Relaxed surfaces of GeS2Lu3 (C2/c)

Miller indices refer to the conventional cell with roughly a = 6.8 Å, b = 11.7 Å, c = 6.8 Å, beta = 109.5°. A slab's termination, or an adsorbate's site, needn't be the most stable one. Unless it was free, the lattice is the bulk crystal's, which may come from another functional.

A (131) slab (8 Ge, 24 Lu and 16 S atoms), relaxed in r2SCAN:
48
Lattice="8.7124 0 0 3.5021 10.4612 0 0 0 23.5295" pbc="T T F"
Ge 8.269 7.397 7.415
Ge 3.077 9.147 7.381
S 3.087 0.472 7.604
S 6.525 2.224 7.58
S 1.319 3.899 7.583
S 4.798 5.611 7.597
Lu 0.43 1.271 7.791
Lu 3.928 3.04 7.818
Lu 7.43 4.827 7.809
Lu 10.904 6.558 7.764
Lu 5.672 8.29 7.754
Lu 9.18 10.006 7.793
Lu 8.295 7.424 10.315
Lu 3.074 9.165 10.327
Lu 3.05 0.446 10.418
Lu 6.542 2.171 10.415
Ge 3.943 3.053 10.435
Lu 1.316 3.906 10.413
S 7.432 4.802 10.398
Lu 4.807 5.665 10.374
S 2.197 6.54 10.385
S 5.682 8.279 10.386
S 9.156 10.024 10.443
Ge 9.139 1.31 10.466
S 3.057 0.44 13.144
S 6.542 2.18 13.145
S 10.018 3.917 13.131
Lu 7.423 4.813 13.117
Ge 4.795 5.666 13.095
Lu 2.196 6.548 13.114
Ge 8.312 7.409 13.064
Lu 5.689 8.273 13.111
S 3.085 9.157 13.087
Lu 0.443 1.295 13.214
Lu 3.931 3.054 13.155
Lu 9.167 10.015 13.202
Lu 1.308 3.892 15.72
Lu 4.811 5.679 15.712
Lu 8.308 7.448 15.739
Lu 11.773 9.174 15.736
Lu 3.066 0.429 15.776
Lu 6.547 2.161 15.766
S 3.94 3.108 15.933
S 7.42 4.82 15.947
S 2.214 6.495 15.949
S 5.652 8.248 15.925
Ge 0.47 1.322 16.115
Ge 9.163 10.033 16.149

A (10-1) slab (8 Ge, 24 Lu and 16 S atoms), relaxed in r2SCAN:
48
Lattice="7.7969 0 0 0 11.6724 0 0 0 23.5479" pbc="T T F"
Ge 0.993 0.976 7.356
Ge 4.891 4.86 7.356
S 0.971 8.716 7.582
S 4.869 8.793 7.582
S 4.845 0.936 7.652
S 0.947 4.9 7.652
Lu 2.929 2.925 7.753
Lu 6.828 2.911 7.753
Lu 2.939 6.788 7.762
Lu 6.786 6.786 7.846
Lu 2.888 10.723 7.846
Lu 6.838 10.72 7.762
Lu 0.964 0.968 10.34
Lu 4.862 4.868 10.34
Lu 4.874 0.959 10.401
S 2.921 2.901 10.386
S 6.819 2.936 10.386
Lu 0.975 4.877 10.401
Ge 2.925 6.826 10.419
Lu 0.968 8.748 10.423
Lu 4.866 8.76 10.423
Ge 6.824 10.682 10.419
S 6.813 6.8 10.461
S 2.915 10.709 10.461
S 0.977 0.963 13.087
Ge 4.864 0.99 13.129
Lu 2.923 2.924 13.125
Lu 6.822 2.912 13.125
Ge 0.966 4.846 13.129
S 4.875 4.873 13.087
Lu 2.916 6.795 13.147
Lu 6.814 10.713 13.147
Lu 6.826 6.804 13.208
S 4.869 8.737 13.162
S 0.97 8.772 13.162
Lu 2.927 10.704 13.208
Lu 1.004 0.949 15.702
Lu 4.902 4.887 15.702
Lu 4.85 0.952 15.786
Lu 0.952 4.884 15.786
Lu 0.962 8.747 15.795
Lu 4.86 8.761 15.795
S 2.944 6.772 15.896
S 6.843 10.736 15.896
S 6.819 2.88 15.966
S 2.92 2.957 15.966
Ge 6.797 6.813 16.192
Ge 2.898 10.696 16.192
